Relaxed structures from a DFT study of interstitial H in amorphous In-Ga-Sn oxide (In:Ga:Sn = 4:1:1)

They can include metastable forms and reference structures, such as a clean host or a free molecule. Learned potentials proposed many of the starting structures, and made any amorphous part.

A periodic cell (Ga10HIn40O95Sn10, charge +1), relaxed in r2SCAN:
156
Lattice="12.5734 0 0 0 12.5734 0 0 0 12.5734" pbc="T T T"
Sn 8.508 9.187 0.185
O 0.77 1.303 0.346
Ga 5.167 1.486 0.32
Sn 12.188 10.044 0.345
In 11.266 0.557 0.374
O 6.779 2.334 0.369
O 3.808 4.486 0.353
In 4.483 6.509 0.392
O 2.582 7.549 0.411
O 4.891 9.257 0.4
O 1.593 10.511 0.376
In 0.114 3.429 0.557
O 9.256 7.203 0.67
O 8.826 4.345 0.944
Ga 5.61 10.955 0.902
O 11.548 5.463 0.969
O 12.169 8.16 1.049
In 2.221 12.473 1.004
O 6.423 6.227 1.069
In 1.014 6.372 1.066
O 3.714 1.667 1.428
O 11.069 2.33 1.453
In 2.975 9.36 1.546
O 11.611 11.504 1.665
O 3.821 11.385 1.796
O 1.374 4.343 1.88
O 8.833 9.847 1.968
Sn 9.846 5.756 2.133
In 7.356 3.126 2.162
H 8.761 11.599 2.298
In 3.586 3.889 2.44
O 4.15 6.202 2.432
O 6.244 11.204 2.632
O 8.969 12.382 2.87
O 1.232 9.599 2.986
O 5.767 4.167 3.127
Sn 6.212 6.222 3.138
In 4.208 0.486 3.232
O 1.134 6.852 3.195
O 6.848 8.154 3.243
O 10.26 7.308 3.277
O 6.25 1.461 3.374
In 10.709 2.555 3.439
O 8.172 5.58 3.366
O 2.047 12.493 3.375
In 12.153 8.35 3.454
O 3.786 8.814 3.473
O 8.699 2.806 3.633
O 10.959 4.657 3.561
Sn 8.775 8.766 3.607
In 10.871 11.531 3.685
In 0.503 4.92 3.914
O 3.745 2.431 4.069
Sn 3.171 6.908 4.052
O 10.596 9.619 4.067
Sn 7.259 12.409 4.064
O 2.655 4.901 4.192
In 5.62 9.719 4.167
O 11.328 0.838 4.271
Ga 1.838 10.742 4.255
O 7.763 10.489 4.624
O 0.635 2.929 4.815
O 5.141 11.967 4.838
In 0.801 0.819 4.898
O 5.074 6.58 4.854
In 8.986 4.41 5.007
O 0.225 11.275 5.043
In 5.643 2.923 5.058
O 12.033 7.76 5.528
O 8.661 8.175 5.516
O 8.038 0.725 5.715
In 2.541 3.364 5.699
O 10.431 2.983 5.784
O 2.859 10.788 5.774
O 7.177 4.05 5.92
O 0.492 5.294 6.047
O 2.64 7.337 5.956
O 2.557 1.073 6.193
O 5.784 9.148 6.194
O 10.273 11.449 6.153
In 10.098 0.967 6.284
Ga 4.128 12.566 6.315
Sn 10.256 7.406 6.391
O 4.318 3.958 6.465
In 8.617 10.242 6.537
O 9.582 5.556 6.658
O 5.397 1.413 6.759
In 12.103 3.589 6.807
In 4.683 7.418 6.783
O 12.311 0.864 6.871
Sn 0.883 7.073 6.943
In 12.196 11.205 7.056
Ga 2.497 10.125 7.483
O 0.832 9.061 7.577
O 7.172 11.299 7.606
In 7.24 4.946 7.735
In 7.27 0.91 7.777
O 1.435 3.279 7.759
O 9.652 8.821 7.793
O 4.213 11.661 7.914
O 11.591 6.901 7.969
O 3.817 8.958 8.002
Sn 5.553 10.154 7.969
In 1.489 1.084 8.097
O 5.456 5.997 8.085
O 9.376 1.254 8.24
In 4.502 2.931 8.205
O 1.502 11.464 8.42
O 6.575 3.103 8.653
O 1.622 6.454 8.801
O 11.531 4.028 8.86
O 11.419 10.753 8.891
O 8.253 6.22 8.969
O 6.264 8.589 9.037
O 3.293 1.516 9.08
In 11.706 8.735 9.075
In 10.221 5.654 9.171
In 1.073 4.546 9.53
In 8.295 8.354 9.455
O 0.089 1.273 9.708
O 3.723 4.406 9.725
In 10.591 2.007 9.794
Ga 5.082 5.696 9.835
O 6.717 0.64 9.938
O 8.476 10.492 10.008
O 5.476 10.87 10.051
In 4.41 0.143 10.176
O 10.291 7.7 10.204
O 2.971 9.421 10.521
In 1.435 10.821 10.537
In 10.316 11.293 10.503
O 8.897 3.044 10.641
In 1.995 7.592 10.694
Ga 7.12 11.537 10.717
In 6.88 2.752 10.751
O 6.372 4.924 10.935
O 4.274 6.972 10.89
O 0.274 8.948 10.872
In 5.034 8.979 10.858
Ga 1.235 1.415 11.092
O 2.487 0.03 11.246
O 4.736 2.216 11.21
O 1.687 3.251 11.196
O 9.967 0.561 11.33
O 9.802 5.456 11.262
Ga 3.526 3.593 11.38
O 0.632 6.064 11.426
O 11.446 3.076 11.537
O 7.428 8.075 11.456
O 12.233 11.583 11.543
Ga 9.831 3.77 12.046
In 7.796 6.029 12.046
In 11.128 7.027 12.005
O 10.308 9.768 12.078
O 5.258 12.361 12.256
O 7.282 10.793 12.436

A periodic cell (Ga10HIn40O95Sn10, charge +1), relaxed in HSE06:
156
Lattice="12.5734 0 0 0 12.5734 0 0 0 12.5734" pbc="T T T"
Sn 8.516 9.198 0.17
O 0.786 1.315 0.33
Ga 5.165 1.497 0.324
Sn 12.198 10.043 0.331
In 11.292 0.551 0.364
O 6.767 2.354 0.376
O 3.815 4.47 0.352
In 4.459 6.494 0.407
O 2.585 7.549 0.441
O 4.869 9.288 0.38
O 1.592 10.518 0.393
In 0.086 3.428 0.585
O 9.262 7.199 0.689
Ga 5.608 10.96 0.903
O 8.834 4.346 0.954
O 11.53 5.463 0.97
O 12.166 8.173 1.042
In 2.227 12.478 0.992
O 6.399 6.248 1.079
In 0.996 6.388 1.071
O 3.721 1.666 1.438
O 11.103 2.287 1.483
In 2.976 9.369 1.558
O 11.609 11.5 1.644
O 3.808 11.4 1.803
O 1.364 4.357 1.864
O 8.771 9.828 1.962
Sn 9.851 5.753 2.145
In 7.359 3.112 2.17
H 8.738 11.569 2.321
In 3.591 3.894 2.445
O 4.148 6.16 2.442
O 6.224 11.188 2.642
O 8.947 12.35 2.886
O 1.253 9.587 3.01
O 5.788 4.161 3.133
Sn 6.215 6.209 3.145
In 4.197 0.49 3.238
O 1.131 6.845 3.199
O 10.274 7.304 3.278
O 6.867 8.123 3.279
O 6.26 1.452 3.393
In 10.705 2.55 3.449
O 8.18 5.581 3.369
O 3.817 8.773 3.45
O 2.035 12.511 3.388
O 10.978 4.639 3.543
In 12.164 8.354 3.466
O 8.707 2.821 3.629
Sn 8.791 8.753 3.595
In 10.874 11.544 3.661
In 0.509 4.915 3.911
Sn 3.171 6.893 4.047
O 10.601 9.634 3.997
O 3.765 2.441 4.064
Sn 7.241 12.39 4.077
O 2.645 4.891 4.194
In 5.636 9.688 4.16
O 11.321 0.835 4.273
Ga 1.821 10.765 4.259
O 7.745 10.479 4.629
O 0.639 2.934 4.826
O 5.066 6.567 4.849
O 5.13 11.98 4.832
In 0.786 0.823 4.911
In 8.984 4.409 5.01
O 0.211 11.282 5.043
In 5.654 2.917 5.065
O 12.038 7.811 5.545
O 8.706 8.204 5.506
O 8.043 0.695 5.721
In 2.546 3.344 5.688
O 10.434 2.965 5.785
O 2.843 10.787 5.769
O 7.183 4.057 5.933
O 2.638 7.315 5.949
O 0.473 5.331 6.034
O 2.56 1.075 6.193
O 5.769 9.137 6.193
O 10.273 11.441 6.163
In 10.101 0.956 6.292
Ga 4.132 12.569 6.315
Sn 10.272 7.418 6.394
O 4.315 3.919 6.47
In 8.626 10.237 6.526
O 9.702 5.548 6.582
O 5.419 1.403 6.771
In 12.071 3.657 6.79
In 4.668 7.417 6.77
O 12.317 0.823 6.871
Sn 0.884 7.092 6.945
In 12.193 11.201 7.055
Ga 2.509 10.139 7.483
O 0.851 9.059 7.593
O 7.177 11.267 7.612
O 1.402 3.277 7.729
In 7.198 4.936 7.749
In 7.28 0.87 7.777
O 9.637 8.814 7.795
O 4.215 11.635 7.889
O 11.599 6.929 7.973
O 3.821 8.956 7.992
Sn 5.552 10.139 7.964
In 1.479 1.088 8.088
O 5.454 6.029 8.094
O 9.376 1.261 8.238
In 4.511 2.911 8.209
O 1.502 11.467 8.426
O 6.56 3.116 8.671
O 1.597 6.44 8.813
O 11.531 4.059 8.858
O 8.295 6.24 8.853
O 11.408 10.743 8.882
O 3.298 1.499 9.063
O 6.263 8.618 9.078
In 11.711 8.739 9.083
In 10.234 5.682 9.172
In 1.07 4.523 9.486
In 8.297 8.352 9.451
O 0.09 1.305 9.702
O 3.757 4.401 9.719
In 10.583 2.001 9.807
Ga 5.087 5.71 9.846
O 6.715 0.635 9.932
O 8.483 10.492 10.023
O 5.449 10.884 10.05
In 4.413 0.157 10.192
O 10.306 7.699 10.21
O 2.942 9.402 10.511
In 1.437 10.827 10.527
In 10.325 11.282 10.503
O 8.891 3.013 10.661
In 1.965 7.59 10.709
Ga 7.108 11.521 10.705
In 6.877 2.762 10.754
O 6.41 4.949 10.918
O 4.275 6.972 10.912
O 0.274 8.974 10.868
In 4.986 8.995 10.853
Ga 1.24 1.431 11.082
O 2.483 0.035 11.237
O 4.737 2.22 11.212
O 1.693 3.267 11.15
O 9.763 5.468 11.246
O 10.009 0.549 11.322
Ga 3.525 3.601 11.368
O 0.608 6.113 11.464
O 7.482 8.065 11.455
O 12.247 11.576 11.535
O 11.432 3.09 11.559
Ga 9.816 3.792 12.035
In 11.11 7.017 12.019
In 7.787 6.043 12.088
O 10.311 9.783 12.088
O 5.257 12.374 12.268
O 7.271 10.783 12.423

A periodic cell (Ga10In40O95Sn10), relaxed in r2SCAN:
155
Lattice="12.5734 0 0 0 12.5734 0 0 0 12.5734" pbc="T T T"
Sn 8.541 9.184 0.236
In 11.29 0.562 0.271
O 0.784 1.303 0.327
Ga 5.135 1.444 0.296
O 6.742 2.31 0.334
Sn 12.211 10.001 0.268
O 3.815 4.468 0.36
In 4.473 6.499 0.413
O 2.576 7.536 0.44
O 4.888 9.231 0.404
O 1.604 10.488 0.39
In 0.08 3.412 0.595
O 9.265 7.182 0.727
Ga 5.616 10.933 0.905
O 8.794 4.335 0.966
O 11.54 5.435 1.02
In 2.199 12.441 1.023
O 6.411 6.231 1.097
In 0.994 6.379 1.122
O 12.16 8.159 1.075
O 3.687 1.623 1.406
O 11.014 2.284 1.425
O 11.636 11.501 1.547
In 2.983 9.347 1.579
O 3.84 11.367 1.786
O 1.362 4.325 1.89
O 8.995 9.829 2.009
In 7.259 3.123 2.117
Sn 9.851 5.726 2.195
O 4.119 6.189 2.449
In 3.563 3.898 2.453
O 6.271 11.184 2.623
O 8.961 0.299 2.861
O 1.281 9.574 3.043
O 5.744 4.196 3.136
In 4.197 0.475 3.234
Sn 6.21 6.248 3.164
O 1.079 6.822 3.249
In 10.434 11.499 3.246
O 6.191 1.464 3.334
O 10.318 7.294 3.34
O 6.862 8.19 3.26
In 10.373 2.24 3.362
O 8.18 5.689 3.423
O 2.051 12.446 3.377
O 10.878 4.492 3.537
In 12.163 8.412 3.527
O 3.817 8.78 3.491
Sn 8.811 8.737 3.643
O 8.509 2.928 3.665
In 0.42 4.835 3.915
Sn 7.327 12.453 3.947
O 3.75 2.427 4.043
Sn 3.134 6.88 4.074
O 10.613 9.711 4.124
O 11.281 0.626 4.219
O 2.6 4.879 4.208
In 5.632 9.762 4.19
Ga 1.895 10.712 4.319
O 7.861 10.536 4.577
O 0.645 2.86 4.824
O 5.149 11.955 4.821
In 0.712 0.737 4.857
O 5.058 6.572 4.864
In 5.674 2.918 5.048
In 9.02 4.424 5.019
O 0.373 11.22 5.221
O 12.024 7.797 5.6
O 8.669 8.174 5.554
O 7.999 0.721 5.697
O 10.386 2.899 5.738
In 2.551 3.279 5.663
O 3.002 10.677 5.789
O 7.176 4.085 5.919
O 0.366 5.254 6.041
O 2.629 7.293 5.989
O 2.554 1.001 6.158
O 5.853 9.145 6.211
In 10.063 0.889 6.258
Ga 4.146 12.531 6.311
O 4.306 3.942 6.438
Sn 10.254 7.39 6.447
O 10.234 11.413 6.403
In 8.587 10.209 6.545
O 5.392 1.417 6.745
O 9.556 5.546 6.698
In 12.091 3.444 6.762
In 4.707 7.417 6.78
O 12.28 0.912 6.876
Sn 0.866 6.994 6.964
In 12.173 11.193 7.101
Ga 2.473 10.038 7.459
O 7.172 11.287 7.619
O 1.444 3.247 7.724
In 7.256 4.945 7.739
O 0.877 8.954 7.664
In 7.263 0.893 7.757
O 9.651 8.791 7.847
O 11.583 6.847 8.012
O 3.849 8.947 8.005
Sn 5.567 10.145 7.994
O 4.281 11.701 7.95
In 1.501 1.05 8.059
O 5.465 5.993 8.091
O 9.351 1.28 8.221
In 4.497 2.932 8.186
O 1.544 11.43 8.386
O 6.564 3.108 8.655
O 11.513 3.963 8.838
O 1.598 6.377 8.834
O 8.254 6.191 9.016
O 11.538 10.694 8.972
O 3.276 1.524 9.069
O 6.27 8.568 9.068
In 11.72 8.67 9.114
In 10.219 5.602 9.209
In 1.063 4.458 9.488
In 8.301 8.331 9.501
O 0.117 1.274 9.693
O 3.75 4.393 9.722
In 10.588 2.009 9.758
Ga 5.101 5.685 9.845
O 6.705 0.623 9.931
O 8.453 10.488 10.008
In 4.413 0.127 10.124
O 5.472 10.84 10.073
O 10.301 7.652 10.244
O 2.947 9.376 10.508
In 1.434 10.807 10.487
In 10.304 11.266 10.467
In 6.868 2.737 10.739
O 8.889 3.023 10.659
In 1.98 7.545 10.732
Ga 7.104 11.528 10.752
O 4.267 6.946 10.906
O 0.277 8.927 10.922
In 5.009 8.958 10.865
O 6.374 4.917 10.966
Ga 1.275 1.403 11.073
O 2.503 -0.001 11.226
O 4.715 2.191 11.195
O 1.695 3.246 11.178
O 9.966 0.544 11.257
O 9.808 5.415 11.303
Ga 3.531 3.589 11.377
O 11.441 3.049 11.546
O 0.605 6.066 11.495
O 7.469 8.058 11.502
O 12.256 11.574 11.498
O 10.306 9.758 12.05
Ga 9.815 3.72 12.084
In 7.806 6.011 12.089
In 11.127 6.981 12.05
O 5.297 12.327 12.233
O 7.294 10.754 12.461

A periodic cell (Ga10HIn40O95Sn10, charge -1), relaxed in r2SCAN:
156
Lattice="12.5734 0 0 0 12.5734 0 0 0 12.5734" pbc="T T T"
Sn 8.511 9.201 0.186
Sn 12.252 9.895 0.184
O 0.628 1.192 0.336
Ga 5.145 1.492 0.316
O 6.787 2.308 0.338
O 3.798 4.455 0.348
O 1.667 10.313 0.26
In 11.072 0.461 0.412
In 0.19 3.373 0.438
In 4.475 6.446 0.392
O 2.587 7.485 0.413
O 4.895 9.254 0.395
O 9.278 7.241 0.697
O 8.756 4.457 0.914
Ga 5.566 10.978 0.875
O 10.815 2.592 1.004
O 11.526 5.465 0.988
O 6.412 6.23 1.093
In 1.007 6.329 1.097
O 12.17 8.095 1.053
In 1.706 12.166 1.324
H 9.669 12.569 1.356
O 3.812 1.786 1.51
In 3.025 9.295 1.557
O 12.12 11.379 1.589
O 3.712 11.392 1.712
O 1.345 4.272 1.87
O 8.809 9.909 1.952
In 7.255 3.279 2.055
Sn 9.841 5.771 2.154
O 4.137 6.217 2.443
In 3.608 3.815 2.462
O 6.183 11.339 2.61
O 1.265 9.557 3.025
O 5.73 4.201 3.15
In 4.262 0.414 3.155
In 10.508 2.322 3.153
Sn 6.197 6.276 3.157
O 1.098 6.802 3.227
O 12 0.956 3.251
O 6.279 1.448 3.343
O 10.268 7.31 3.339
O 6.841 8.217 3.27
O 8.154 5.651 3.386
In 11.041 11.627 3.437
O 8.606 2.889 3.478
O 10.904 4.524 3.476
In 12.15 8.349 3.479
O 3.811 8.782 3.499
O 2.107 12.395 3.45
Sn 8.804 8.843 3.577
O 9.409 0.311 3.793
In 0.45 4.823 3.879
O 10.64 9.736 3.953
Sn 7.412 12.48 3.994
O 3.791 2.352 4.136
Sn 3.143 6.865 4.072
O 2.639 4.855 4.173
In 5.611 9.796 4.201
Ga 1.785 10.688 4.333
O 7.754 10.56 4.592
In 0.816 0.863 4.816
O 0.732 2.94 4.879
In 9.029 4.355 4.915
O 5.062 6.564 4.871
O 5.032 11.92 4.852
O 0.147 11.351 5.034
In 5.706 2.795 5.077
O 10.454 2.813 5.525
O 8.696 8.265 5.48
O 12.018 7.825 5.59
In 2.615 3.337 5.714
O 7.716 0.855 5.779
O 2.784 10.613 5.815
O 7.23 3.957 5.879
O 0.29 5.253 5.991
O 2.612 7.199 6
In 9.792 0.95 6.137
O 2.517 1.008 6.192
O 5.835 9.133 6.212
O 10.167 11.496 6.287
Ga 4.106 12.558 6.338
Sn 10.223 7.373 6.374
O 4.374 3.964 6.469
O 9.457 5.55 6.566
In 8.56 10.213 6.551
In 12.089 3.397 6.705
O 12.254 0.961 6.763
O 5.301 1.408 6.837
In 4.696 7.39 6.779
Sn 0.837 6.911 6.987
In 12.102 11.367 7.056
Ga 2.417 9.989 7.501
O 7.144 11.286 7.642
In 7.268 4.919 7.65
O 0.894 8.827 7.742
In 7.185 0.922 7.848
O 1.378 3.261 7.798
O 9.591 8.758 7.799
O 4.171 11.623 7.921
O 11.497 6.81 7.963
O 3.828 8.904 7.976
Sn 5.523 10.137 7.978
In 1.498 1.079 8.08
O 9.293 1.352 8.149
O 5.507 5.987 8.08
In 4.499 2.964 8.24
O 1.428 11.402 8.343
O 6.601 3.104 8.671
O 11.327 3.92 8.661
O 11.395 10.658 8.825
O 1.458 6.212 8.867
O 8.224 6.182 8.955
In 11.69 8.657 9.044
O 3.302 1.506 9.053
O 6.252 8.581 9.062
In 10.166 5.599 9.203
In 8.281 8.319 9.474
O 0.105 1.282 9.661
In 10.576 2.048 9.689
In 0.742 4.33 9.682
O 3.828 4.393 9.742
Ga 5.174 5.672 9.845
O 6.727 0.623 9.966
O 8.474 10.467 10.019
O 5.438 10.852 10.062
In 4.388 0.146 10.191
O 10.274 7.673 10.222
O 2.944 9.27 10.428
In 10.344 11.261 10.443
In 1.484 10.73 10.483
In 1.978 7.438 10.65
Ga 7.101 11.504 10.708
In 6.94 2.753 10.77
O 8.973 2.999 10.77
O 4.308 6.925 10.89
O 0.247 8.814 10.872
In 5.013 8.944 10.862
O 6.428 4.908 10.979
O 10.111 0.577 11.118
Ga 1.203 1.253 11.11
O 2.47 12.497 11.139
O 4.761 2.198 11.19
O 1.749 3.095 11.231
O 11.686 3.414 11.234
O 9.816 5.413 11.286
Ga 3.542 3.564 11.362
O 12.286 11.479 11.438
O 0.642 5.968 11.489
O 7.444 8.046 11.474
In 11.133 6.962 12.009
In 7.838 6.006 12.098
O 10.304 9.798 12.077
Ga 9.983 3.712 12.15
O 5.27 12.377 12.242
O 7.239 10.759 12.416

A periodic cell (Ga10HIn40O95Sn10, charge -1), relaxed in HSE06:
156
Lattice="12.5734 0 0 0 12.5734 0 0 0 12.5734" pbc="T T T"
Sn 8.517 9.21 0.17
Sn 12.257 9.898 0.175
O 0.642 1.191 0.334
Ga 5.163 1.517 0.331
O 6.796 2.338 0.343
O 3.805 4.45 0.345
O 1.661 10.319 0.268
In 11.082 0.473 0.389
In 0.205 3.38 0.43
In 4.457 6.438 0.403
O 2.594 7.487 0.448
O 4.872 9.295 0.372
O 9.283 7.244 0.707
O 8.766 4.467 0.922
Ga 5.571 10.988 0.874
O 10.838 2.602 0.991
O 11.51 5.478 0.994
O 12.165 8.108 1.039
In 0.992 6.349 1.107
O 6.394 6.261 1.099
H 9.699 0.023 1.359
In 1.67 12.147 1.358
O 3.856 1.818 1.541
In 3.024 9.308 1.558
O 12.116 11.389 1.573
O 3.682 11.414 1.724
O 1.331 4.29 1.859
O 8.735 9.889 1.945
In 7.275 3.288 2.06
Sn 9.845 5.779 2.159
In 3.635 3.826 2.471
O 4.138 6.177 2.454
O 6.165 11.329 2.617
O 1.248 9.559 3.028
In 10.517 2.336 3.132
O 5.755 4.199 3.145
In 4.251 0.415 3.162
Sn 6.197 6.272 3.159
O 1.091 6.798 3.237
O 11.983 0.966 3.277
O 10.261 7.319 3.334
O 6.844 8.197 3.313
O 6.286 1.433 3.369
O 8.154 5.642 3.376
In 11.031 11.645 3.418
O 8.625 2.89 3.47
O 10.913 4.522 3.469
In 12.145 8.349 3.495
O 3.82 8.745 3.47
O 2.08 12.405 3.464
Sn 8.803 8.843 3.568
O 9.388 0.3 3.775
In 0.455 4.818 3.881
O 10.637 9.75 3.886
Sn 7.409 12.465 3.993
O 3.815 2.357 4.147
Sn 3.14 6.851 4.067
O 2.633 4.842 4.167
In 5.602 9.784 4.204
Ga 1.741 10.695 4.338
O 7.736 10.561 4.597
In 0.804 0.867 4.832
O 4.992 11.91 4.844
O 0.745 2.94 4.889
In 9.031 4.352 4.907
O 5.05 6.553 4.866
O 0.118 11.371 5.044
In 5.719 2.784 5.084
O 10.458 2.812 5.533
O 8.734 8.312 5.473
O 12.003 7.826 5.601
In 2.629 3.321 5.702
O 7.716 0.816 5.787
O 2.741 10.524 5.792
O 7.241 3.943 5.885
O 0.276 5.251 5.991
O 2.602 7.152 5.997
In 9.772 0.964 6.124
O 2.524 0.999 6.196
O 5.806 9.117 6.208
Ga 4.128 0.004 6.344
O 10.159 11.522 6.298
Sn 10.215 7.381 6.383
O 4.375 3.933 6.478
O 9.45 5.572 6.516
In 8.57 10.228 6.547
In 12.094 3.395 6.705
O 12.277 0.968 6.777
O 5.331 1.402 6.847
In 4.675 7.376 6.769
Sn 0.826 6.894 6.993
In 12.088 11.402 7.067
Ga 2.416 9.972 7.494
In 7.266 4.921 7.644
O 7.138 11.258 7.649
O 1.367 3.25 7.8
O 0.909 8.78 7.77
O 9.569 8.755 7.8
In 7.196 0.893 7.856
O 4.155 11.575 7.873
O 11.482 6.812 7.96
O 3.827 8.882 7.979
Sn 5.513 10.118 7.967
In 1.519 1.077 8.085
O 9.291 1.353 8.141
O 5.524 6.007 8.083
In 4.529 2.96 8.248
O 1.414 11.386 8.333
O 6.615 3.115 8.682
O 11.308 3.92 8.656
O 11.378 10.641 8.808
O 1.416 6.176 8.886
O 8.252 6.189 8.907
O 3.345 1.486 9.027
In 11.697 8.652 9.041
O 6.25 8.613 9.101
In 10.175 5.613 9.215
In 8.282 8.316 9.472
O 0.121 1.312 9.656
In 10.57 2.051 9.68
In 0.722 4.287 9.667
O 3.872 4.389 9.742
Ga 5.196 5.686 9.852
O 6.735 0.618 9.967
O 8.487 10.464 10.024
O 5.411 10.872 10.057
In 4.4 0.167 10.228
O 10.293 7.674 10.227
O 2.912 9.245 10.423
In 10.356 11.247 10.439
In 1.482 10.727 10.472
In 1.944 7.43 10.648
Ga 7.096 11.483 10.685
In 6.958 2.768 10.772
O 8.991 2.975 10.797
O 4.321 6.926 10.907
O 0.245 8.834 10.862
In 4.963 8.962 10.852
O 6.466 4.925 10.97
O 10.159 0.567 11.092
Ga 1.207 1.25 11.111
O 2.464 12.492 11.09
O 4.774 2.206 11.2
O 1.765 3.093 11.214
O 11.71 3.443 11.231
O 9.805 5.418 11.283
Ga 3.553 3.572 11.355
O 12.296 11.47 11.427
O 0.632 6.005 11.527
O 7.495 8.037 11.471
In 11.122 6.959 12.021
In 7.838 6.018 12.128
O 10.305 9.822 12.094
Ga 9.998 3.731 12.152
O 5.266 12.4 12.268
O 7.231 10.754 12.396

A periodic cell (Ga10HIn40O95Sn10, charge +1), relaxed in r2SCAN:
156
Lattice="12.5734 0 0 0 12.5734 0 0 0 12.5734" pbc="T T T"
Sn 8.526 9.156 0.139
Ga 5.128 1.46 0.3
Sn 12.22 9.98 0.271
O 0.708 1.28 0.38
O 6.742 2.297 0.377
O 3.821 4.473 0.37
In 4.477 6.514 0.407
O 2.568 7.533 0.421
O 4.87 9.202 0.362
O 1.629 10.502 0.413
In 11.242 0.477 0.462
In 0.083 3.396 0.56
O 9.276 7.211 0.722
Ga 5.56 10.918 0.793
O 8.742 4.406 0.966
O 11.537 5.431 1.012
O 12.177 8.125 1.042
In 2.238 12.45 1.045
O 6.41 6.238 1.104
In 1.005 6.351 1.086
O 10.734 2.429 1.162
O 3.688 1.627 1.423
In 2.993 9.334 1.576
O 11.567 11.362 1.598
O 3.943 11.357 1.812
O 1.349 4.299 1.887
O 8.623 9.828 1.957
In 7.26 3.214 2.108
Sn 9.838 5.724 2.182
H 7.38 10.673 2.243
O 4.124 6.223 2.448
In 3.56 3.914 2.463
O 6.5 11.143 2.455
O 1.283 9.556 3.022
In 4.237 0.512 3.249
O 5.726 4.193 3.157
Sn 6.197 6.257 3.175
O 1.095 6.813 3.215
O 9.256 0.245 3.265
In 10.411 2.254 3.283
O 10.3 7.264 3.341
O 6.842 8.186 3.325
O 11.901 0.898 3.426
O 6.251 1.416 3.385
O 8.159 5.658 3.419
O 2.151 12.434 3.362
O 10.888 4.475 3.506
In 12.169 8.359 3.47
O 3.824 8.815 3.504
O 8.525 2.885 3.627
Sn 8.82 8.736 3.588
In 10.942 11.613 3.661
In 0.434 4.848 3.896
O 10.603 9.669 3.925
O 3.759 2.445 4.073
Sn 3.138 6.905 4.074
Sn 7.466 12.543 4.112
O 2.623 4.904 4.203
In 5.639 9.75 4.242
Ga 1.866 10.732 4.267
O 7.773 10.577 4.605
In 0.854 0.864 4.813
O 5.167 11.893 4.778
O 0.69 2.963 4.918
O 5.046 6.561 4.878
In 9.036 4.382 4.986
O 0.239 11.307 5.014
In 5.67 2.923 5.074
O 8.714 8.24 5.516
O 12.037 7.883 5.581
O 10.454 2.819 5.667
In 2.574 3.389 5.728
O 2.873 10.764 5.791
O 8.017 0.828 5.854
O 7.213 4.045 5.927
O 0.389 5.346 6.012
O 2.631 7.324 5.984
O 10.295 11.482 6.093
O 2.562 1.046 6.167
O 5.846 9.109 6.229
Ga 4.125 12.516 6.277
Sn 10.274 7.391 6.406
In 10.061 0.951 6.468
O 4.354 3.964 6.49
In 8.642 10.244 6.526
O 9.704 5.508 6.586
O 5.363 1.386 6.732
In 12.075 3.589 6.743
O 12.292 0.842 6.787
In 4.689 7.394 6.799
Sn 0.869 7.068 6.967
In 12.232 11.185 7.022
Ga 2.521 10.111 7.511
O 0.864 9.049 7.632
O 7.196 11.29 7.613
In 7.225 4.907 7.742
In 7.216 0.915 7.835
O 1.413 3.287 7.765
O 9.652 8.81 7.805
O 4.232 11.633 7.891
O 11.587 6.899 7.999
O 3.846 8.939 8.008
Sn 5.582 10.136 7.972
In 1.469 1.095 8.061
O 5.473 5.99 8.11
In 4.487 2.909 8.223
O 9.352 1.229 8.379
O 1.514 11.471 8.409
O 6.577 3.057 8.665
O 11.485 3.987 8.792
O 1.591 6.399 8.823
O 11.401 10.746 8.838
O 8.302 6.195 8.889
O 3.281 1.479 9.058
O 6.28 8.57 9.051
In 11.688 8.732 9.095
In 10.239 5.619 9.234
In 8.309 8.313 9.452
In 0.987 4.491 9.57
O 0.095 1.261 9.692
O 3.752 4.378 9.732
O 6.702 0.614 9.949
In 10.616 2.032 9.862
Ga 5.094 5.669 9.857
O 8.504 10.469 9.985
O 5.461 10.846 10.033
In 4.396 0.127 10.165
O 10.299 7.654 10.229
O 2.953 9.389 10.497
In 1.456 10.823 10.517
In 10.338 11.309 10.479
In 1.977 7.554 10.695
Ga 7.129 11.493 10.663
In 6.893 2.738 10.776
O 8.912 2.971 10.792
In 5.012 8.941 10.817
O 6.401 4.906 10.939
O 4.26 6.94 10.896
O 0.276 8.941 10.886
Ga 1.201 1.385 11.116
O 4.735 2.206 11.195
O 1.708 3.208 11.206
O 2.481 0.029 11.277
O 9.79 5.384 11.316
O 10.028 0.548 11.359
O 11.557 3.26 11.413
Ga 3.526 3.583 11.389
O 0.619 6.037 11.447
O 7.462 8.005 11.443
O 12.271 11.551 11.503
In 11.112 6.954 12.037
O 10.306 9.758 12.047
In 7.818 5.98 12.101
Ga 9.888 3.661 12.197
O 5.228 12.348 12.208
O 7.242 10.724 12.364
